Relaxed crystal structures

GaN (F-43m), no spin, relaxed in r2SCAN+rVV10:
{"group": "F-43m", "cell": {"a": 4.495}, "sites": [["Ga", "4a", 0, 0, 0], ["N", "4c", 0.25, 0.25, 0.25]]}
